Relaxed crystal structures

CdBe31Te32 (P-43m), relaxed in r2SCAN:
{"group": "P-43m", "cell": {"a": 11.384}, "sites": [["Cd", "1a", 0, 0, 0], ["Be", "1b", 0.5, 0.5, 0.5], ["Be", "3c", 0, 0.5, 0.5], ["Be", "3d", 0.5, 0, 0], ["Be", "12i", 0.2538, 0.2538, 0.0004], ["Be", "12i", 0.2501, 0.2501, 0.5005], ["Te", "4e", 0.1384, 0.1384, 0.1384], ["Te", "4e", 0.625, 0.625, 0.625], ["Te", "12i", 0.3772, 0.3772, 0.1254], ["Te", "12i", 0.1249, 0.1249, 0.625]]}

CaBe31Te32 (P-43m), relaxed in r2SCAN:
{"group": "P-43m", "cell": {"a": 11.42}, "sites": [["Ca", "1a", 0, 0, 0], ["Be", "1b", 0.5, 0.5, 0.5], ["Be", "3c", 0, 0.5, 0.5], ["Be", "3d", 0.5, 0, 0], ["Be", "12i", 0.2558, 0.2558, 0.0008], ["Be", "12i", 0.2502, 0.2502, 0.5004], ["Te", "4e", 0.1453, 0.1453, 0.1453], ["Te", "4e", 0.625, 0.625, 0.625], ["Te", "12i", 0.3784, 0.3784, 0.1254], ["Te", "12i", 0.125, 0.125, 0.6248]]}

Be31GeTe32 (P-43m), relaxed in r2SCAN:
{"group": "P-43m", "cell": {"a": 11.394}, "sites": [["Ge", "1a", 0, 0, 0], ["Be", "1b", 0.5, 0.5, 0.5], ["Be", "3c", 0, 0.5, 0.5], ["Be", "3d", 0.5, 0, 0], ["Be", "12i", 0.2543, 0.2543, 0.0001], ["Be", "12i", 0.2501, 0.2501, 0.5003], ["Te", "4e", 0.1415, 0.1415, 0.1415], ["Te", "4e", 0.625, 0.625, 0.625], ["Te", "12i", 0.3774, 0.3774, 0.1253], ["Te", "12i", 0.125, 0.125, 0.6249]]}

Be31InTe32 (P-43m), relaxed in r2SCAN:
{"group": "P-43m", "cell": {"a": 11.403}, "sites": [["Be", "1a", 0, 0, 0], ["Be", "3c", 0, 0.5, 0.5], ["Be", "3d", 0.5, 0, 0], ["Be", "12i", 0.2449, 0.2449, 0.5002], ["Be", "12i", 0.2499, 0.2499, 0.0004], ["In", "1b", 0.5, 0.5, 0.5], ["Te", "4e", 0.125, 0.125, 0.125], ["Te", "4e", 0.644, 0.644, 0.644], ["Te", "12i", 0.1222, 0.1222, 0.6254], ["Te", "12i", 0.375, 0.375, 0.125]]}

TlBe31PTe31 (Cm), relaxed in r2SCAN:
{"group": "Cm", "cell": {"a": 16.056, "b": 16.051, "c": 11.355, "beta": 89.98}, "sites": [["Tl", "2a", 0.003, 0, 0.0029], ["Be", "2a", 0.0002, 0, 0.4998], ["Be", "2a", 0.4854, 0, 0.0154], ["Be", "2a", 0.5002, 0, 0.4987], ["Be", "2a", 0.2711, 0, 0.012], ["Be", "2a", 0.2505, 0, 0.4996], ["Be", "2a", 0.7427, 0, -0.0013], ["Be", "2a", 0.7494, 0, 0.5004], ["Be", "4b", 0.1277, 0.128, 0.2559], ["Be", "4b", 0.1298, 0.1264, 0.7464], ["Be", "4b", 0.376, 0.1099, 0.2355], ["Be", "4b", 0.3751, 0.1246, 0.7509], ["Be", "4b", 0.624, 0.1244, 0.2506], ["Be", "4b", 0.6236, 0.1241, 0.7512], ["Be", "4b", 0.8731, 0.1302, 0.2542], ["Be", "4b", 0.8714, 0.1269, 0.7449], ["Be", "4b", 0.2508, 0.2494, -0.0001], ["Be", "4b", 0.2504, 0.2488, 0.4987], ["Be", "4b", 0.4994, 0.2441, 0.0019], ["Be", "4b", 0.4997, 0.2483, 0.4976], ["P", "2a", 0.3771, 0, 0.126], ["Te", "2a", 0.1453, 0, 0.1418], ["Te", "2a", 0.1253, 0, 0.6249], ["Te", "2a", 0.3752, 0, 0.6251], ["Te", "2a", 0.62, 0, 0.1255], ["Te", "2a", 0.6247, 0, 0.6252], ["Te", "2a", 0.8587, 0, 0.1405], ["Te", "2a", 0.875, 0, 0.6246], ["Te", "4b", 0.2534, 0.1246, 0.3748], ["Te", "4b", 0.2516, 0.1236, 0.8777], ["Te", "4b", 0.4986, 0.1236, 0.3722], ["Te", "4b", 0.4987, 0.1211, 0.8774], ["Te", "4b", 0.7486, 0.1261, 0.377], ["Te", "4b", 0.7494, 0.1253, 0.8751], ["Te", "4b", 0, 0.1252, 0.3748], ["Te", "4b", 0.0002, 0.141, 0.8594], ["Te", "4b", 0.3748, 0.2469, 0.1254], ["Te", "4b", 0.3744, 0.2483, 0.6226], ["Te", "4b", 0.6253, 0.2499, 0.1251], ["Te", "4b", 0.6257, 0.2486, 0.6227]]}

BiBe31InTe31 (R3m), relaxed in r2SCAN:
{"group": "R3m", "cell": {"a": 16.115, "c": 19.755}, "sites": [["In", "3a", 0, 0, 0.0089], ["Be", "3a", 0, 0, 0.5], ["Be", "9b", 0.1669, -0.1669, 0.3344], ["Be", "9b", -0.1665, 0.1665, 0.1666], ["Be", "9b", 0.0863, -0.0863, 0.1699], ["Be", "9b", -0.0843, 0.0843, -0.1699], ["Be", "18c", 0.2539, -0.0005, 0.0005], ["Be", "9b", -0.0832, 0.0832, 0.3339], ["Be", "9b", -0.2501, 0.2501, -0.0001], ["Be", "18c", 0.4167, 0.3331, -0.1668], ["Bi", "3a", 0, 0, 0.147], ["Te", "9b", -0.0916, 0.0916, -0.0467], ["Te", "3a", 0, 0, 0.625], ["Te", "9b", -0.0833, 0.0833, 0.4586], ["Te", "9b", 0.0846, -0.0846, 0.2943], ["Te", "9b", -0.1672, 0.1672, -0.2089], ["Te", "18c", 0.4187, 0.0837, -0.0417], ["Te", "9b", -0.1665, 0.1665, 0.2917], ["Te", "9b", -0.2499, 0.2499, 0.1248], ["Te", "18c", 0.3336, 0.4156, -0.2081]]}

Be31InPTe31 (Cm), relaxed in r2SCAN:
{"group": "Cm", "cell": {"a": 16.045, "b": 16.043, "c": 11.348, "beta": 89.99}, "sites": [["In", "2a", 0.0023, 0, 0.002], ["Be", "2a", 0.0002, 0, 0.4998], ["Be", "2a", 0.4854, 0, 0.0154], ["Be", "2a", 0.5002, 0, 0.4987], ["Be", "2a", 0.2706, 0, 0.012], ["Be", "2a", 0.2505, 0, 0.4993], ["Be", "2a", 0.7431, 0, -0.0014], ["Be", "2a", 0.7494, 0, 0.5002], ["Be", "4b", 0.1274, 0.1278, 0.2554], ["Be", "4b", 0.1298, 0.1262, 0.7466], ["Be", "4b", 0.3758, 0.1098, 0.2355], ["Be", "4b", 0.3752, 0.1246, 0.7509], ["Be", "4b", 0.6241, 0.1243, 0.2506], ["Be", "4b", 0.6236, 0.1242, 0.7512], ["Be", "4b", 0.8734, 0.1302, 0.254], ["Be", "4b", 0.8715, 0.1267, 0.7451], ["Be", "4b", 0.2508, 0.2494, -0.0001], ["Be", "4b", 0.2504, 0.2487, 0.4985], ["Be", "4b", 0.4994, 0.2443, 0.002], ["Be", "4b", 0.4997, 0.2482, 0.4978], ["P", "2a", 0.3768, 0, 0.1257], ["Te", "2a", 0.1425, 0, 0.1392], ["Te", "2a", 0.1254, 0, 0.6248], ["Te", "2a", 0.3752, 0, 0.625], ["Te", "2a", 0.6203, 0, 0.1253], ["Te", "2a", 0.6247, 0, 0.6252], ["Te", "2a", 0.8608, 0, 0.1386], ["Te", "2a", 0.8749, 0, 0.6245], ["Te", "4b", 0.2531, 0.1244, 0.3743], ["Te", "4b", 0.2516, 0.1236, 0.8777], ["Te", "4b", 0.4985, 0.1236, 0.3722], ["Te", "4b", 0.4988, 0.1214, 0.8775], ["Te", "4b", 0.7488, 0.126, 0.3767], ["Te", "4b", 0.7494, 0.1253, 0.8751], ["Te", "4b", 0, 0.1253, 0.375], ["Te", "4b", 0.0002, 0.139, 0.8613], ["Te", "4b", 0.3748, 0.2468, 0.1254], ["Te", "4b", 0.3744, 0.2485, 0.6229], ["Te", "4b", 0.6253, 0.2498, 0.1252], ["Te", "4b", 0.6257, 0.2488, 0.623]]}

Be31InAsTe31 (Cm), relaxed in r2SCAN:
{"group": "Cm", "cell": {"a": 16.063, "b": 16.06, "c": 11.36, "beta": 89.99}, "sites": [["In", "2a", 0.0019, 0, 0.0019], ["Be", "2a", 0.0002, 0, 0.4998], ["Be", "2a", 0.4888, 0, 0.0117], ["Be", "2a", 0.5001, 0, 0.4988], ["Be", "2a", 0.267, 0, 0.0083], ["Be", "2a", 0.2505, 0, 0.4994], ["Be", "2a", 0.7435, 0, -0.0014], ["Be", "2a", 0.7493, 0, 0.5003], ["Be", "4b", 0.1273, 0.1279, 0.2553], ["Be", "4b", 0.1295, 0.1264, 0.7462], ["Be", "4b", 0.3757, 0.1134, 0.2391], ["Be", "4b", 0.3752, 0.1247, 0.7507], ["Be", "4b", 0.6241, 0.1243, 0.2506], ["Be", "4b", 0.6238, 0.1244, 0.7508], ["Be", "4b", 0.8734, 0.1298, 0.254], ["Be", "4b", 0.8715, 0.1267, 0.7451], ["Be", "4b", 0.2507, 0.2494, -0.0001], ["Be", "4b", 0.2502, 0.249, 0.4989], ["Be", "4b", 0.4994, 0.2444, 0.0021], ["Be", "4b", 0.4999, 0.2484, 0.4982], ["As", "2a", 0.3768, 0, 0.1258], ["Te", "2a", 0.1418, 0, 0.139], ["Te", "2a", 0.1253, 0, 0.6248], ["Te", "2a", 0.3752, 0, 0.625], ["Te", "2a", 0.6211, 0, 0.1252], ["Te", "2a", 0.6247, 0, 0.6251], ["Te", "2a", 0.8608, 0, 0.1387], ["Te", "2a", 0.8749, 0, 0.6245], ["Te", "4b", 0.2526, 0.1249, 0.3752], ["Te", "4b", 0.2512, 0.1241, 0.8767], ["Te", "4b", 0.4989, 0.1241, 0.3731], ["Te", "4b", 0.4992, 0.1218, 0.8766], ["Te", "4b", 0.7488, 0.1259, 0.3768], ["Te", "4b", 0.7494, 0.1252, 0.875], ["Te", "4b", 0, 0.1252, 0.3751], ["Te", "4b", 0.0002, 0.139, 0.8613], ["Te", "4b", 0.3748, 0.2477, 0.1255], ["Te", "4b", 0.3744, 0.2486, 0.6229], ["Te", "4b", 0.6253, 0.2498, 0.1252], ["Te", "4b", 0.6257, 0.2488, 0.623]]}

TlBe31AsTe31 (P1), relaxed in r2SCAN:
{"group": "P1", "cell": {"a": 10.631, "b": 10.63, "c": 13.915, "alpha": 89.99, "beta": 102.62, "gamma": 73.38}, "sites": [["Tl", "1a", -0.0033, 0.0061, 0.0007], ["Be", "1a", 0.6809, 0.872, 0.0321], ["Be", "1a", 0.3826, 0.7455, 0.062], ["Be", "1a", 0.0611, 0.6175, 0.0949], ["Be", "1a", 0.7509, 0.4994, 0.1247], ["Be", "1a", 0.4347, 0.3704, 0.1405], ["Be", "1a", 0.1274, 0.253, 0.1924], ["Be", "1a", 0.8081, 0.1273, 0.224], ["Be", "1a", 0.5003, -0.0006, 0.2497], ["Be", "1a", 0.1909, 0.873, 0.2879], ["Be", "1a", 0.875, 0.749, 0.3131], ["Be", "1a", 0.5636, 0.623, 0.3421], ["Be", "1a", 0.2509, 0.4998, 0.376], ["Be", "1a", 0.9378, 0.3742, 0.4064], ["Be", "1a", 0.621, 0.2517, 0.4353], ["Be", "1a", 0.3125, 0.1247, 0.4694], ["Be", "1a", 0.0001, 0.0001, 0.4998], ["Be", "1a", 0.6866, 0.8747, 0.53], ["Be", "1a", 0.3786, 0.7486, 0.5638], ["Be", "1a", 0.0643, 0.6228, 0.5946], ["Be", "1a", 0.7488, 0.4984, 0.6238], ["Be", "1a", 0.4361, 0.3749, 0.6571], ["Be", "1a", 0.1264, 0.2503, 0.6875], ["Be", "1a", 0.8055, 0.1312, 0.7131], ["Be", "1a", 0.4993, 0.0022, 0.7497], ["Be", "1a", 0.1954, 0.873, 0.7786], ["Be", "1a", 0.8716, 0.7465, 0.809], ["Be", "1a", 0.5628, 0.6257, 0.8448], ["Be", "1a", 0.2614, 0.4865, 0.8831], ["Be", "1a", 0.9331, 0.3848, 0.904], ["Be", "1a", 0.5987, 0.2653, 0.9379], ["Be", "1a", 0.3283, 0.1432, 0.9677], ["Te", "1a", 0.1087, 0.2142, 0.017], ["Te", "1a", 0.7479, 0.0744, 0.0521], ["Te", "1a", 0.4634, 0.9399, 0.0775], ["Te", "1a", 0.1747, 0.7896, 0.1227], ["Te", "1a", 0.8433, 0.6878, 0.1411], ["Te", "1a", 0.5342, 0.558, 0.171], ["Te", "1a", 0.2227, 0.4362, 0.2051], ["Te", "1a", 0.9065, 0.3115, 0.2344], ["Te", "1a", 0.588, 0.1902, 0.2648], ["Te", "1a", 0.2818, 0.0612, 0.2975], ["Te", "1a", 0.9684, 0.9368, 0.3281], ["Te", "1a", 0.6559, 0.8116, 0.3585], ["Te", "1a", 0.3477, 0.685, 0.3937], ["Te", "1a", 0.0317, 0.5617, 0.4221], ["Te", "1a", 0.7185, 0.4362, 0.4522], ["Te", "1a", 0.4053, 0.3125, 0.4854], ["Te", "1a", 0.0938, 0.1871, 0.5158], ["Te", "1a", 0.7783, 0.064, 0.543], ["Te", "1a", 0.4695, 0.9375, 0.5784], ["Te", "1a", 0.1586, 0.811, 0.6073], ["Te", "1a", 0.8425, 0.6851, 0.6379], ["Te", "1a", 0.5321, 0.5615, 0.6731], ["Te", "1a", 0.2194, 0.4373, 0.7053], ["Te", "1a", 0.9066, 0.313, 0.7341], ["Te", "1a", 0.5923, 0.1893, 0.7672], ["Te", "1a", 0.2824, 0.0647, 0.798], ["Te", "1a", 0.965, 0.9317, 0.8058], ["Te", "1a", 0.6557, 0.814, 0.8592], ["Te", "1a", 0.3439, 0.6856, 0.8906], ["Te", "1a", 0.0323, 0.5669, 0.9208], ["Te", "1a", 0.7176, 0.4378, 0.9534], ["As", "1a", 0.404, 0.3183, 0.9833]]}

HgBe31Te32 (P-43m), relaxed in r2SCAN:
{"group": "P-43m", "cell": {"a": 11.383}, "sites": [["Hg", "1a", 0, 0, 0], ["Be", "1b", 0.5, 0.5, 0.5], ["Be", "3c", 0, 0.5, 0.5], ["Be", "3d", 0.5, 0, 0], ["Be", "12i", 0.2538, 0.2538, 0.0004], ["Be", "12i", 0.2501, 0.2501, 0.5005], ["Te", "4e", 0.1389, 0.1389, 0.1389], ["Te", "4e", 0.625, 0.625, 0.625], ["Te", "12i", 0.3772, 0.3772, 0.1255], ["Te", "12i", 0.1249, 0.1249, 0.6251]]}

Be31InPTe31 (P1), relaxed in r2SCAN:
{"group": "P1", "cell": {"a": 10.613, "b": 10.613, "c": 13.892, "alpha": 89.99, "beta": 102.62, "gamma": 73.39}, "sites": [["In", "1a", -0.0025, 0.0053, -0.0001], ["Be", "1a", 0.6821, 0.8723, 0.0321], ["Be", "1a", 0.3824, 0.7474, 0.0614], ["Be", "1a", 0.0607, 0.6176, 0.0944], ["Be", "1a", 0.7501, 0.4998, 0.1244], ["Be", "1a", 0.4337, 0.369, 0.1351], ["Be", "1a", 0.1267, 0.2533, 0.1919], ["Be", "1a", 0.8087, 0.1271, 0.2236], ["Be", "1a", 0.5007, -0.0003, 0.2493], ["Be", "1a", 0.1903, 0.8738, 0.2875], ["Be", "1a", 0.8752, 0.7489, 0.3133], ["Be", "1a", 0.5629, 0.6229, 0.3413], ["Be", "1a", 0.2511, 0.4995, 0.3749], ["Be", "1a", 0.9378, 0.3745, 0.4065], ["Be", "1a", 0.6208, 0.2518, 0.4344], ["Be", "1a", 0.3125, 0.1248, 0.4692], ["Be", "1a", -0.0001, 0.0002, 0.5003], ["Be", "1a", 0.6866, 0.8746, 0.5299], ["Be", "1a", 0.3781, 0.7487, 0.5635], ["Be", "1a", 0.0651, 0.6224, 0.5954], ["Be", "1a", 0.7486, 0.4986, 0.6236], ["Be", "1a", 0.4359, 0.3747, 0.6568], ["Be", "1a", 0.1267, 0.2498, 0.6877], ["Be", "1a", 0.8047, 0.1314, 0.7137], ["Be", "1a", 0.4995, 0.0019, 0.7497], ["Be", "1a", 0.1957, 0.8728, 0.7797], ["Be", "1a", 0.8728, 0.7452, 0.8096], ["Be", "1a", 0.5625, 0.6256, 0.8448], ["Be", "1a", 0.2663, 0.4803, 0.8865], ["Be", "1a", 0.9319, 0.3835, 0.9043], ["Be", "1a", 0.5928, 0.2663, 0.9394], ["Be", "1a", 0.3302, 0.1487, 0.9682], ["Te", "1a", 0.107, 0.2111, 0.0166], ["Te", "1a", 0.7523, 0.0737, 0.051], ["Te", "1a", 0.4641, 0.9418, 0.0768], ["Te", "1a", 0.1719, 0.793, 0.1208], ["Te", "1a", 0.8433, 0.6876, 0.1411], ["Te", "1a", 0.5326, 0.5583, 0.1697], ["Te", "1a", 0.223, 0.4358, 0.2035], ["Te", "1a", 0.9062, 0.3121, 0.2345], ["Te", "1a", 0.5878, 0.1908, 0.2632], ["Te", "1a", 0.2818, 0.0616, 0.2973], ["Te", "1a", 0.9683, 0.937, 0.3285], ["Te", "1a", 0.6557, 0.8114, 0.3582], ["Te", "1a", 0.347, 0.6854, 0.393], ["Te", "1a", 0.0324, 0.5615, 0.4223], ["Te", "1a", 0.7182, 0.4365, 0.4519], ["Te", "1a", 0.4053, 0.3126, 0.4849], ["Te", "1a", 0.0938, 0.1871, 0.5159], ["Te", "1a", 0.7778, 0.0642, 0.5432], ["Te", "1a", 0.4694, 0.9374, 0.5783], ["Te", "1a", 0.1586, 0.8113, 0.608], ["Te", "1a", 0.8429, 0.6851, 0.6381], ["Te", "1a", 0.5318, 0.5616, 0.6729], ["Te", "1a", 0.2202, 0.4364, 0.7064], ["Te", "1a", 0.9062, 0.3128, 0.734], ["Te", "1a", 0.5913, 0.1897, 0.7679], ["Te", "1a", 0.2831, 0.065, 0.7989], ["Te", "1a", 0.9652, 0.9323, 0.8084], ["Te", "1a", 0.6563, 0.8133, 0.8593], ["Te", "1a", 0.344, 0.6842, 0.8911], ["Te", "1a", 0.0335, 0.5644, 0.9211], ["Te", "1a", 0.7157, 0.4373, 0.9534], ["P", "1a", 0.4044, 0.3174, 0.9832]]}

Be31InPTe31 (P1), relaxed in HSE06:
{"group": "P1", "cell": {"a": 10.552, "b": 10.553, "c": 13.813, "alpha": 90, "beta": 102.62, "gamma": 73.39}, "sites": [["In", "1a", -0.0026, 0.0054, 0.0002], ["Be", "1a", 0.6818, 0.8723, 0.0321], ["Be", "1a", 0.3824, 0.7471, 0.0616], ["Be", "1a", 0.0608, 0.6175, 0.0945], ["Be", "1a", 0.7502, 0.4997, 0.1245], ["Be", "1a", 0.4338, 0.3691, 0.1359], ["Be", "1a", 0.1268, 0.2532, 0.192], ["Be", "1a", 0.8085, 0.1271, 0.2236], ["Be", "1a", 0.5005, -0.0003, 0.2494], ["Be", "1a", 0.1903, 0.8736, 0.2876], ["Be", "1a", 0.8751, 0.7488, 0.3132], ["Be", "1a", 0.5629, 0.6228, 0.3414], ["Be", "1a", 0.2511, 0.4994, 0.3751], ["Be", "1a", 0.9378, 0.3744, 0.4065], ["Be", "1a", 0.6208, 0.2517, 0.4345], ["Be", "1a", 0.3124, 0.1247, 0.4693], ["Be", "1a", -0.0002, 0.0001, 0.5003], ["Be", "1a", 0.6865, 0.8745, 0.5299], ["Be", "1a", 0.3781, 0.7487, 0.5636], ["Be", "1a", 0.065, 0.6224, 0.5953], ["Be", "1a", 0.7486, 0.4986, 0.6237], ["Be", "1a", 0.436, 0.3748, 0.6569], ["Be", "1a", 0.1266, 0.2499, 0.6878], ["Be", "1a", 0.8046, 0.1314, 0.7136], ["Be", "1a", 0.4995, 0.0018, 0.7498], ["Be", "1a", 0.1957, 0.8728, 0.7796], ["Be", "1a", 0.8726, 0.7453, 0.8096], ["Be", "1a", 0.5625, 0.6256, 0.8448], ["Be", "1a", 0.2656, 0.4811, 0.8861], ["Be", "1a", 0.9321, 0.3838, 0.9042], ["Be", "1a", 0.5934, 0.2663, 0.9392], ["Be", "1a", 0.3301, 0.1479, 0.9683], ["Te", "1a", 0.1073, 0.2115, 0.0165], ["Te", "1a", 0.7515, 0.0739, 0.051], ["Te", "1a", 0.4639, 0.9416, 0.0769], ["Te", "1a", 0.1722, 0.7926, 0.121], ["Te", "1a", 0.8433, 0.6877, 0.1411], ["Te", "1a", 0.5327, 0.5582, 0.1699], ["Te", "1a", 0.223, 0.4358, 0.2037], ["Te", "1a", 0.9062, 0.312, 0.2345], ["Te", "1a", 0.5877, 0.1908, 0.2633], ["Te", "1a", 0.2817, 0.0616, 0.2973], ["Te", "1a", 0.9682, 0.937, 0.3284], ["Te", "1a", 0.6556, 0.8114, 0.3582], ["Te", "1a", 0.3471, 0.6853, 0.3931], ["Te", "1a", 0.0323, 0.5615, 0.4223], ["Te", "1a", 0.7182, 0.4365, 0.452], ["Te", "1a", 0.4053, 0.3125, 0.485], ["Te", "1a", 0.0937, 0.1871, 0.5159], ["Te", "1a", 0.7778, 0.0641, 0.5432], ["Te", "1a", 0.4694, 0.9374, 0.5784], ["Te", "1a", 0.1585, 0.8113, 0.608], ["Te", "1a", 0.8428, 0.6851, 0.6381], ["Te", "1a", 0.5318, 0.5616, 0.673], ["Te", "1a", 0.2201, 0.4365, 0.7064], ["Te", "1a", 0.9063, 0.3129, 0.7341], ["Te", "1a", 0.5913, 0.1897, 0.7679], ["Te", "1a", 0.283, 0.065, 0.7989], ["Te", "1a", 0.9651, 0.9324, 0.8081], ["Te", "1a", 0.6561, 0.8134, 0.8593], ["Te", "1a", 0.3439, 0.6843, 0.8911], ["Te", "1a", 0.0334, 0.5647, 0.9211], ["Te", "1a", 0.7158, 0.4373, 0.9534], ["P", "1a", 0.4043, 0.3175, 0.9832]]}

CdBe31Te32 (P-43m), relaxed in HSE06:
{"group": "P-43m", "cell": {"a": 11.32}, "sites": [["Cd", "1a", 0, 0, 0], ["Be", "1b", 0.5, 0.5, 0.5], ["Be", "3c", 0, 0.5, 0.5], ["Be", "3d", 0.5, 0, 0], ["Be", "12i", 0.254, 0.254, 0.0004], ["Be", "12i", 0.2501, 0.2501, 0.5005], ["Te", "4e", 0.1389, 0.1389, 0.1389], ["Te", "4e", 0.625, 0.625, 0.625], ["Te", "12i", 0.3772, 0.3772, 0.1254], ["Te", "12i", 0.1249, 0.1249, 0.625]]}
